Relaxed structures from a DFT study of Ru at the Σ9 (114)[1-10] symmetric tilt grain boundary in bcc Mo

They can include metastable forms and reference structures, such as a clean host or a free molecule. Learned potentials proposed many of the starting structures, and made any amorphous part.

A periodic cell (143 Mo and 1 Ru atoms), relaxed in r2SCAN with the first 20 atoms held:
144
Lattice="8.9117 0 0 0 9.4523 0 0 0 27.2938" pbc="T T T"
Mo 1.114 3.699 0.082
Mo 5.57 3.699 0.082
Mo 3.342 8.425 0.082
Mo 7.798 8.425 0.082
Mo 1.114 1.07 0.304
Mo 5.57 1.07 0.304
Mo 3.342 5.796 0.304
Mo 7.798 5.796 0.304
Mo 3.342 3.192 1.466
Mo 7.798 3.192 1.466
Mo 1.114 7.918 1.466
Mo 5.57 7.918 1.466
Mo 3.342 0.528 25.355
Mo 7.798 0.528 25.355
Mo 1.114 5.255 25.355
Mo 5.57 5.255 25.355
Mo 3.342 3.078 26.033
Mo 7.798 3.078 26.033
Mo 1.114 7.804 26.033
Mo 5.57 7.804 26.033
Mo 3.342 0.626 2.09
Mo 7.798 0.625 2.091
Mo 1.114 5.352 2.09
Mo 5.57 5.352 2.091
Mo 1.115 2.662 2.864
Mo 5.571 2.661 2.864
Mo 3.343 7.389 2.863
Mo 7.799 7.389 2.863
Mo 1.115 0.062 3.561
Mo 5.571 0.061 3.561
Mo 3.343 4.788 3.558
Mo 7.798 4.789 3.558
Mo 3.342 2.13 4.353
Mo 7.798 2.131 4.353
Mo 1.114 6.858 4.353
Mo 5.57 6.858 4.352
Mo 1.115 4.255 5.052
Mo 5.571 4.254 5.053
Mo 3.343 8.982 5.054
Mo 7.799 8.982 5.054
Mo 1.115 1.623 5.821
Mo 5.571 1.624 5.819
Mo 3.344 6.353 5.816
Mo 7.798 6.353 5.816
Mo 3.342 3.735 6.527
Mo 7.799 3.736 6.527
Mo 1.114 8.461 6.535
Mo 5.571 8.461 6.535
Mo 3.342 1.088 7.328
Mo 7.798 1.088 7.328
Mo 1.114 5.82 7.321
Mo 5.569 5.817 7.324
Mo 1.113 3.202 8.027
Mo 5.569 3.203 8.031
Mo 3.34 7.931 8.032
Mo 7.798 7.931 8.032
Mo 1.113 0.573 8.798
Mo 5.569 0.574 8.79
Mo 3.343 5.307 8.776
Mo 7.795 5.307 8.776
Mo 3.342 2.698 9.498
Mo 7.798 2.698 9.498
Mo 1.114 7.426 9.512
Mo 5.569 7.425 9.512
Mo 3.339 0.035 10.304
Mo 7.8 0.035 10.304
Mo 1.114 4.766 10.263
Mo 5.57 4.763 10.289
Mo 1.115 2.17 11.009
Mo 5.571 2.159 11.003
Mo 3.336 6.886 11.004
Mo 7.805 6.886 11.004
Mo 3.345 4.191 11.68
Mo 7.795 4.192 11.68
Mo 5.57 8.912 11.723
Mo 1.114 8.916 11.765
Mo 3.356 1.645 12.386
Mo 7.786 1.647 12.386
Mo 1.115 6.312 12.378
Mo 5.57 6.353 12.393
Mo 5.571 1.019 13.737
Mo 1.115 1.084 13.735
Mo 3.326 5.719 13.727
Mo 7.815 5.719 13.728
Mo 3.308 8.375 13.898
Mo 7.823 8.376 13.897
Mo 5.566 3.652 13.993
Ru 1.109 3.67 14.133
Mo 3.346 1.544 15.114
Mo 7.79 1.544 15.115
Mo 1.112 6.299 15.118
Mo 5.569 6.259 15.098
Mo 1.112 8.849 15.705
Mo 5.567 8.83 15.735
Mo 3.337 4.109 15.751
Mo 7.798 4.11 15.752
Mo 1.111 2.072 16.514
Mo 5.567 2.075 16.508
Mo 3.333 6.801 16.501
Mo 7.802 6.801 16.501
Mo 1.112 4.678 17.215
Mo 5.568 4.674 17.211
Mo 3.339 9.396 17.198
Mo 7.796 9.396 17.198
Mo 3.339 2.601 17.998
Mo 7.798 2.601 17.998
Mo 1.113 7.329 17.999
Mo 5.568 7.327 17.99
Mo 1.112 0.467 18.702
Mo 5.568 0.473 18.699
Mo 3.341 5.202 18.696
Mo 7.796 5.202 18.696
Mo 1.113 3.101 19.461
Mo 5.569 3.102 19.464
Mo 3.342 7.827 19.463
Mo 7.795 7.827 19.463
Mo 3.341 0.99 20.175
Mo 7.797 0.99 20.175
Mo 1.113 5.718 20.176
Mo 5.569 5.719 20.179
Mo 3.342 3.635 20.971
Mo 7.797 3.635 20.972
Mo 1.114 8.363 20.969
Mo 5.57 8.361 20.967
Mo 1.113 1.519 21.678
Mo 5.569 1.52 21.677
Mo 3.342 6.248 21.674
Mo 7.796 6.248 21.674
Mo 1.114 4.145 22.43
Mo 5.569 4.145 22.43
Mo 3.342 8.871 22.43
Mo 7.797 8.871 22.43
Mo 3.342 2.023 23.148
Mo 7.797 2.023 23.148
Mo 1.114 6.75 23.148
Mo 5.57 6.75 23.149
Mo 3.343 4.682 23.938
Mo 7.798 4.682 23.938
Mo 1.114 9.41 23.936
Mo 5.57 9.408 23.936
Mo 1.115 2.558 24.648
Mo 5.571 2.557 24.648
Mo 3.341 7.285 24.646
Mo 7.8 7.284 24.646

A slab (143 Mo and 1 Ru atoms), relaxed in r2SCAN with the first 20 atoms held:
144
Lattice="8.9117 0 0 0 9.4523 0 0 0 38.85" pbc="T T F"
Mo 3.34 0.533 18.124
Mo 7.796 0.533 18.124
Mo 1.112 5.259 18.124
Mo 5.568 5.259 18.124
Mo 3.34 3.082 18.81
Mo 7.796 3.082 18.81
Mo 1.112 7.808 18.81
Mo 5.568 7.808 18.81
Mo 1.112 3.729 20.151
Mo 5.568 3.729 20.151
Mo 3.34 8.455 20.151
Mo 7.796 8.455 20.151
Mo 1.112 1.107 20.379
Mo 5.568 1.107 20.379
Mo 3.34 5.833 20.379
Mo 7.796 5.833 20.379
Mo 3.34 3.213 21.536
Mo 7.796 3.213 21.536
Mo 1.112 7.939 21.536
Mo 5.568 7.939 21.536
Mo 1.11 1.049 6.497
Mo 5.566 1.049 6.497
Mo 3.34 5.775 6.497
Mo 7.796 5.775 6.497
Mo 1.109 3.508 7.136
Mo 5.565 3.508 7.136
Mo 3.338 8.234 7.136
Mo 7.794 8.234 7.136
Mo 3.338 1.495 7.759
Mo 7.794 1.495 7.759
Mo 1.11 6.221 7.759
Mo 5.566 6.221 7.759
Mo 3.339 4.136 8.454
Mo 7.795 4.136 8.454
Mo 1.111 8.862 8.454
Mo 5.567 8.862 8.454
Mo 1.111 2.075 9.287
Mo 5.567 2.075 9.287
Mo 3.339 6.801 9.287
Mo 7.795 6.801 9.287
Mo 1.11 4.682 10.005
Mo 5.566 4.682 10.005
Mo 3.338 9.408 10.005
Mo 7.794 9.408 10.005
Mo 3.339 2.569 10.75
Mo 7.795 2.569 10.75
Mo 1.111 7.295 10.75
Mo 5.567 7.295 10.75
Mo 1.111 0.455 11.473
Mo 5.567 0.455 11.473
Mo 3.339 5.181 11.473
Mo 7.795 5.181 11.473
Mo 1.111 3.088 12.248
Mo 5.567 3.088 12.248
Mo 3.339 7.815 12.248
Mo 7.795 7.815 12.248
Mo 3.339 0.99 12.961
Mo 7.795 0.99 12.961
Mo 1.111 5.716 12.961
Mo 5.567 5.716 12.961
Mo 3.339 3.628 13.724
Mo 7.795 3.628 13.724
Mo 1.111 8.354 13.724
Mo 5.567 8.354 13.724
Mo 1.112 1.516 14.447
Mo 5.567 1.516 14.447
Mo 3.34 6.242 14.447
Mo 7.795 6.242 14.448
Mo 1.112 4.141 15.204
Mo 5.568 4.141 15.204
Mo 3.34 8.867 15.204
Mo 7.796 8.867 15.204
Mo 3.341 2.019 15.926
Mo 7.796 2.019 15.926
Mo 1.113 6.746 15.926
Mo 5.569 6.745 15.926
Mo 3.341 4.676 16.702
Mo 7.797 4.676 16.703
Mo 1.113 9.402 16.703
Mo 5.569 9.402 16.703
Mo 1.113 2.556 17.424
Mo 5.569 2.556 17.424
Mo 3.341 7.282 17.424
Mo 7.797 7.283 17.424
Mo 3.34 0.648 22.166
Mo 7.796 0.648 22.166
Mo 1.113 5.372 22.168
Mo 5.567 5.373 22.168
Mo 1.113 2.684 22.931
Mo 5.568 2.684 22.932
Mo 3.341 7.41 22.931
Mo 7.797 7.41 22.931
Mo 1.113 0.083 23.629
Mo 5.568 0.083 23.629
Mo 3.34 4.81 23.63
Mo 7.796 4.809 23.63
Mo 3.339 2.154 24.424
Mo 7.795 2.153 24.423
Mo 1.111 6.88 24.422
Mo 5.566 6.881 24.422
Mo 1.109 4.276 25.136
Mo 5.569 4.277 25.135
Mo 3.339 9.005 25.132
Mo 7.795 9.006 25.132
Mo 1.11 1.648 25.884
Mo 5.566 1.648 25.885
Mo 3.338 6.37 25.882
Mo 7.794 6.375 25.883
Mo 3.338 3.754 26.598
Mo 7.794 3.757 26.594
Mo 1.111 8.484 26.597
Mo 5.566 8.484 26.596
Mo 3.338 1.113 27.395
Mo 7.794 1.116 27.389
Mo 1.11 5.841 27.384
Mo 5.566 5.841 27.384
Mo 1.115 3.227 28.109
Mo 5.56 3.227 28.109
Mo 3.337 7.957 28.103
Mo 7.793 7.958 28.102
Mo 3.337 5.337 28.847
Mo 7.792 5.342 28.84
Mo 1.108 0.621 28.854
Mo 5.565 0.621 28.853
Mo 3.338 2.739 29.573
Mo 7.794 2.73 29.559
Mo 1.105 7.463 29.561
Mo 5.57 7.463 29.56
Mo 3.337 0.018 30.379
Mo 7.793 0.068 30.4
Mo 1.111 4.804 30.395
Mo 5.564 4.803 30.394
Mo 1.072 2.164 31.107
Mo 5.604 2.164 31.107
Mo 3.338 6.884 31.082
Mo 7.793 6.901 31.089
Mo 3.336 4.237 31.721
Mo 7.792 4.199 31.707
Mo 1.138 8.92 31.706
Mo 5.535 8.92 31.706
Ru 3.336 1.766 32.222
Mo 1.109 6.422 32.343
Mo 5.562 6.423 32.343
Mo 7.792 1.742 32.359

A slab (143 Mo and 1 Ru atoms), relaxed in r2SCAN with the first 20 atoms held:
144
Lattice="8.9117 0 0 0 9.4523 0 0 0 38.85" pbc="T T F"
Mo 3.34 0.533 18.124
Mo 7.796 0.533 18.124
Mo 1.112 5.259 18.124
Mo 5.568 5.259 18.124
Mo 3.34 3.082 18.81
Mo 7.796 3.082 18.81
Mo 1.112 7.808 18.81
Mo 5.568 7.808 18.81
Mo 1.112 3.729 20.151
Mo 5.568 3.729 20.151
Mo 3.34 8.455 20.151
Mo 7.796 8.455 20.151
Mo 1.112 1.107 20.379
Mo 5.568 1.107 20.379
Mo 3.34 5.833 20.379
Mo 7.796 5.833 20.379
Mo 3.34 3.213 21.536
Mo 7.796 3.213 21.536
Mo 1.112 7.939 21.536
Mo 5.568 7.939 21.536
Mo 1.111 1.045 6.496
Mo 5.567 1.045 6.496
Mo 3.34 5.771 6.496
Mo 7.795 5.771 6.496
Mo 1.11 3.504 7.136
Mo 5.566 3.504 7.136
Mo 3.338 8.23 7.136
Mo 7.794 8.23 7.136
Mo 3.338 1.491 7.759
Mo 7.794 1.491 7.759
Mo 1.11 6.217 7.759
Mo 5.566 6.217 7.759
Mo 3.339 4.132 8.454
Mo 7.795 4.132 8.454
Mo 1.111 8.858 8.454
Mo 5.567 8.858 8.454
Mo 1.111 2.071 9.287
Mo 5.567 2.071 9.287
Mo 3.339 6.797 9.287
Mo 7.795 6.797 9.287
Mo 1.11 4.679 10.005
Mo 5.566 4.679 10.005
Mo 3.338 9.405 10.005
Mo 7.794 9.405 10.005
Mo 3.339 2.566 10.749
Mo 7.795 2.566 10.749
Mo 1.111 7.292 10.749
Mo 5.567 7.292 10.749
Mo 1.111 0.452 11.473
Mo 5.567 0.452 11.473
Mo 3.339 5.178 11.473
Mo 7.795 5.178 11.473
Mo 1.111 3.086 12.247
Mo 5.567 3.086 12.247
Mo 3.339 7.812 12.247
Mo 7.795 7.812 12.248
Mo 3.339 0.987 12.961
Mo 7.795 0.987 12.961
Mo 1.111 5.713 12.961
Mo 5.567 5.713 12.961
Mo 3.339 3.626 13.724
Mo 7.795 3.626 13.723
Mo 1.111 8.352 13.724
Mo 5.567 8.352 13.724
Mo 1.111 1.514 14.447
Mo 5.567 1.514 14.447
Mo 3.34 6.241 14.447
Mo 7.795 6.24 14.447
Mo 1.112 4.139 15.204
Mo 5.568 4.139 15.204
Mo 3.34 8.865 15.204
Mo 7.796 8.865 15.204
Mo 3.341 2.018 15.926
Mo 7.796 2.018 15.926
Mo 1.113 6.744 15.926
Mo 5.569 6.744 15.926
Mo 3.341 4.675 16.702
Mo 7.797 4.675 16.702
Mo 1.113 9.401 16.703
Mo 5.569 9.401 16.703
Mo 1.113 2.556 17.424
Mo 5.569 2.555 17.424
Mo 3.341 7.282 17.424
Mo 7.797 7.282 17.424
Mo 3.34 0.647 22.169
Mo 7.796 0.649 22.167
Mo 1.112 5.374 22.166
Mo 5.568 5.374 22.166
Mo 1.114 2.686 22.932
Mo 5.568 2.686 22.932
Mo 3.341 7.411 22.931
Mo 7.797 7.411 22.932
Mo 1.113 0.084 23.627
Mo 5.569 0.084 23.628
Mo 3.341 4.812 23.629
Mo 7.796 4.813 23.629
Mo 3.34 2.157 24.422
Mo 7.796 2.157 24.421
Mo 1.112 6.884 24.424
Mo 5.567 6.885 24.424
Mo 1.112 4.282 25.132
Mo 5.567 4.281 25.132
Mo 3.34 9.009 25.138
Mo 7.795 9.008 25.135
Mo 1.112 1.653 25.886
Mo 5.567 1.653 25.885
Mo 3.339 6.379 25.883
Mo 7.795 6.375 25.887
Mo 3.339 3.764 26.596
Mo 7.795 3.764 26.594
Mo 1.112 8.488 26.596
Mo 5.567 8.488 26.597
Mo 3.339 1.12 27.389
Mo 7.795 1.114 27.377
Mo 1.111 5.846 27.39
Mo 5.568 5.846 27.39
Mo 1.106 3.234 28.105
Mo 5.572 3.234 28.106
Mo 3.339 7.963 28.11
Mo 7.795 7.966 28.115
Mo 1.113 0.626 28.85
Mo 5.563 0.626 28.849
Mo 7.794 5.34 28.845
Mo 3.338 5.356 28.838
Mo 7.795 2.722 29.536
Mo 3.339 2.747 29.559
Mo 1.115 7.475 29.57
Mo 5.564 7.474 29.571
Mo 3.34 0.086 30.411
Mo 7.795 0.084 30.404
Mo 1.119 4.824 30.398
Mo 5.559 4.824 30.397
Mo 1.095 2.173 31.086
Mo 5.584 2.173 31.087
Mo 3.339 6.893 31.111
Mo 7.795 6.914 31.08
Ru 7.793 4.205 31.642
Mo 3.339 4.194 31.685
Mo 1.088 8.912 31.713
Mo 5.588 8.912 31.713
Mo 3.339 1.721 32.344
Mo 7.794 1.776 32.349
Mo 1.059 6.397 32.341
Mo 5.617 6.398 32.341

A slab (144 Mo and 1 Ru atoms), relaxed in r2SCAN with the first 20 atoms held:
145
Lattice="8.9117 0 0 0 9.4523 0 0 0 38.85" pbc="T T F"
Mo 3.34 0.533 18.124
Mo 7.796 0.533 18.124
Mo 1.112 5.259 18.124
Mo 5.568 5.259 18.124
Mo 3.34 3.082 18.81
Mo 7.796 3.082 18.81
Mo 1.112 7.808 18.81
Mo 5.568 7.808 18.81
Mo 1.112 3.729 20.151
Mo 5.568 3.729 20.151
Mo 3.34 8.455 20.151
Mo 7.796 8.455 20.151
Mo 1.112 1.107 20.379
Mo 5.568 1.107 20.379
Mo 3.34 5.833 20.379
Mo 7.796 5.833 20.379
Mo 3.34 3.213 21.536
Mo 7.796 3.213 21.536
Mo 1.112 7.939 21.536
Mo 5.568 7.939 21.536
Ru 7.794 3.163 5.886
Mo 1.115 1.122 6.474
Mo 5.557 1.122 6.474
Mo 3.338 5.685 6.51
Mo 7.794 5.694 6.477
Mo 1.113 3.553 7.068
Mo 5.564 3.553 7.069
Mo 3.338 8.261 7.137
Mo 7.794 8.287 7.136
Mo 3.338 1.523 7.74
Mo 7.794 1.446 7.754
Mo 1.103 6.224 7.763
Mo 5.571 6.224 7.764
Mo 3.338 4.161 8.487
Mo 7.794 4.165 8.503
Mo 1.121 8.864 8.452
Mo 5.556 8.864 8.452
Mo 1.111 2.077 9.289
Mo 5.565 2.077 9.29
Mo 3.337 6.816 9.277
Mo 7.794 6.805 9.259
Mo 1.119 4.686 9.996
Mo 5.556 4.686 9.996
Mo 3.337 9.416 10.001
Mo 7.794 9.409 10.026
Mo 3.338 2.57 10.749
Mo 1.116 7.302 10.744
Mo 5.561 7.303 10.745
Mo 7.794 2.567 10.75
Mo 1.114 0.457 11.469
Mo 5.563 0.457 11.468
Mo 3.339 5.193 11.495
Mo 7.795 5.192 11.482
Mo 3.339 7.819 12.243
Mo 7.795 7.822 12.236
Mo 1.11 3.095 12.251
Mo 5.568 3.094 12.251
Mo 3.339 0.997 12.959
Mo 7.794 1.001 12.967
Mo 1.111 5.719 12.956
Mo 5.566 5.719 12.956
Mo 3.34 3.63 13.725
Mo 7.795 3.631 13.728
Mo 1.111 8.357 13.724
Mo 5.568 8.358 13.724
Mo 1.112 1.519 14.444
Mo 5.567 1.519 14.444
Mo 3.34 6.247 14.457
Mo 7.795 6.247 14.454
Mo 1.112 4.144 15.206
Mo 5.568 4.144 15.207
Mo 3.34 8.869 15.203
Mo 7.796 8.869 15.201
Mo 3.34 2.021 15.927
Mo 7.796 2.021 15.929
Mo 1.112 6.748 15.923
Mo 5.569 6.748 15.923
Mo 3.341 4.679 16.702
Mo 7.797 4.678 16.701
Mo 1.113 9.403 16.705
Mo 5.569 9.403 16.705
Mo 1.113 2.558 17.422
Mo 5.569 2.558 17.422
Mo 3.341 7.284 17.43
Mo 7.797 7.283 17.428
Mo 3.34 0.647 22.167
Mo 7.796 0.647 22.167
Mo 1.112 5.373 22.167
Mo 5.568 5.373 22.167
Mo 1.113 2.683 22.931
Mo 5.569 2.683 22.931
Mo 3.341 7.41 22.932
Mo 7.797 7.41 22.932
Mo 1.113 0.083 23.63
Mo 5.569 0.083 23.63
Mo 3.341 4.809 23.63
Mo 7.796 4.809 23.63
Mo 3.339 2.154 24.423
Mo 7.795 2.154 24.423
Mo 1.111 6.88 24.423
Mo 5.567 6.88 24.423
Mo 1.111 4.277 25.135
Mo 5.567 4.277 25.135
Mo 3.34 9.003 25.135
Mo 7.795 9.003 25.135
Mo 1.111 1.645 25.884
Mo 5.567 1.645 25.884
Mo 3.339 6.371 25.885
Mo 7.795 6.371 25.885
Mo 3.339 3.755 26.596
Mo 7.795 3.755 26.596
Mo 1.111 8.481 26.596
Mo 5.567 8.481 26.596
Mo 3.339 1.112 27.387
Mo 7.795 1.112 27.387
Mo 1.111 5.838 27.387
Mo 5.567 5.838 27.387
Mo 1.111 3.228 28.104
Mo 5.566 3.228 28.104
Mo 3.338 7.954 28.104
Mo 7.794 7.954 28.104
Mo 1.11 0.615 28.847
Mo 5.566 0.615 28.847
Mo 3.338 5.342 28.847
Mo 7.793 5.342 28.847
Mo 3.339 2.734 29.561
Mo 7.795 2.734 29.561
Mo 1.111 7.46 29.561
Mo 5.567 7.46 29.561
Mo 3.339 0.068 30.401
Mo 7.795 0.068 30.401
Mo 1.111 4.794 30.401
Mo 5.567 4.794 30.401
Mo 1.111 2.153 31.093
Mo 5.566 2.153 31.093
Mo 3.338 6.879 31.093
Mo 7.794 6.879 31.093
Mo 3.337 4.17 31.712
Mo 7.793 4.17 31.712
Mo 1.11 8.897 31.712
Mo 5.565 8.897 31.712
Mo 3.339 1.712 32.356
Mo 7.794 1.712 32.355
Mo 1.111 6.438 32.356
Mo 5.566 6.438 32.356

A slab (143 Mo and 1 Ru atoms), relaxed in r2SCAN with the first 20 atoms held:
144
Lattice="8.9117 0 0 0 9.4523 0 0 0 38.85" pbc="T T F"
Mo 3.34 0.533 18.124
Mo 7.796 0.533 18.124
Mo 1.112 5.259 18.124
Mo 5.568 5.259 18.124
Mo 3.34 3.082 18.81
Mo 7.796 3.082 18.81
Mo 1.112 7.808 18.81
Mo 5.568 7.808 18.81
Mo 1.112 3.729 20.151
Mo 5.568 3.729 20.151
Mo 3.34 8.455 20.151
Mo 7.796 8.455 20.151
Mo 1.112 1.107 20.379
Mo 5.568 1.107 20.379
Mo 3.34 5.833 20.379
Mo 7.796 5.833 20.379
Mo 3.34 3.213 21.536
Mo 7.796 3.213 21.536
Mo 1.112 7.939 21.536
Mo 5.568 7.939 21.536
Mo 5.567 1.071 6.492
Mo 3.339 5.752 6.509
Mo 7.794 5.75 6.509
Ru 1.11 1.099 6.631
Mo 5.567 3.529 7.141
Mo 1.11 3.57 7.128
Mo 3.309 8.25 7.143
Mo 7.824 8.25 7.143
Mo 3.379 1.499 7.744
Mo 7.756 1.498 7.744
Mo 1.112 6.218 7.769
Mo 5.567 6.234 7.763
Mo 3.338 4.137 8.461
Mo 7.797 4.138 8.46
Mo 1.112 8.805 8.475
Mo 5.567 8.855 8.454
Mo 1.111 2.073 9.275
Mo 5.567 2.063 9.289
Mo 3.344 6.796 9.288
Mo 7.791 6.796 9.287
Mo 1.111 4.671 10.005
Mo 5.566 4.675 10.013
Mo 3.339 9.406 9.998
Mo 7.794 9.406 9.998
Mo 3.334 2.562 10.745
Mo 7.801 2.561 10.744
Mo 1.111 7.292 10.75
Mo 5.567 7.293 10.751
Mo 1.111 0.45 11.466
Mo 5.568 0.452 11.472
Mo 3.339 5.178 11.478
Mo 7.796 5.178 11.478
Mo 1.111 3.082 12.245
Mo 5.567 3.085 12.249
Mo 3.339 7.812 12.247
Mo 7.796 7.812 12.247
Mo 3.339 0.988 12.961
Mo 7.795 0.988 12.961
Mo 1.111 5.71 12.964
Mo 5.567 5.715 12.963
Mo 3.342 3.623 13.723
Mo 7.793 3.623 13.723
Mo 1.112 8.351 13.725
Mo 5.568 8.353 13.727
Mo 1.112 1.513 14.446
Mo 5.568 1.512 14.446
Mo 3.34 6.24 14.449
Mo 7.796 6.24 14.45
Mo 1.113 4.139 15.204
Mo 5.569 4.138 15.204
Mo 3.341 8.864 15.204
Mo 7.797 8.864 15.204
Mo 3.34 2.017 15.926
Mo 7.797 2.017 15.926
Mo 1.113 6.744 15.927
Mo 5.569 6.743 15.927
Mo 3.34 4.674 16.702
Mo 7.798 4.674 16.702
Mo 1.113 9.401 16.703
Mo 5.569 9.401 16.704
Mo 1.113 2.554 17.425
Mo 5.569 2.555 17.423
Mo 3.341 7.281 17.425
Mo 7.798 7.281 17.426
Mo 3.341 0.647 22.166
Mo 7.796 0.647 22.166
Mo 1.113 5.374 22.167
Mo 5.569 5.374 22.167
Mo 1.114 2.684 22.931
Mo 5.57 2.684 22.931
Mo 3.342 7.411 22.931
Mo 7.798 7.411 22.932
Mo 1.114 0.084 23.629
Mo 5.569 0.084 23.63
Mo 3.342 4.811 23.63
Mo 7.798 4.811 23.63
Mo 3.341 2.156 24.423
Mo 7.796 2.156 24.423
Mo 1.113 6.882 24.423
Mo 5.569 6.882 24.423
Mo 1.113 4.279 25.135
Mo 5.569 4.279 25.135
Mo 3.341 9.005 25.135
Mo 7.797 9.005 25.135
Mo 1.113 1.648 25.884
Mo 5.569 1.648 25.885
Mo 3.341 6.374 25.885
Mo 7.797 6.374 25.885
Mo 3.341 3.758 26.596
Mo 7.797 3.758 26.596
Mo 1.113 8.484 26.596
Mo 5.569 8.484 26.596
Mo 3.341 1.115 27.387
Mo 7.797 1.115 27.388
Mo 1.113 5.842 27.388
Mo 5.569 5.842 27.388
Mo 1.113 3.232 28.104
Mo 5.569 3.232 28.104
Mo 3.341 7.958 28.104
Mo 7.797 7.958 28.104
Mo 1.112 0.619 28.847
Mo 5.568 0.619 28.847
Mo 3.34 5.345 28.847
Mo 7.796 5.345 28.847
Mo 3.341 2.738 29.561
Mo 7.797 2.738 29.561
Mo 1.113 7.464 29.561
Mo 5.569 7.464 29.561
Mo 3.341 0.072 30.401
Mo 7.797 0.072 30.401
Mo 1.113 4.798 30.401
Mo 5.569 4.798 30.401
Mo 1.113 2.158 31.093
Mo 5.569 2.158 31.093
Mo 3.341 6.884 31.093
Mo 7.797 6.884 31.093
Mo 3.34 4.175 31.712
Mo 7.796 4.175 31.712
Mo 1.112 8.901 31.712
Mo 5.568 8.901 31.712
Mo 3.342 1.717 32.355
Mo 7.798 1.717 32.355
Mo 1.114 6.443 32.355
Mo 5.569 6.443 32.355
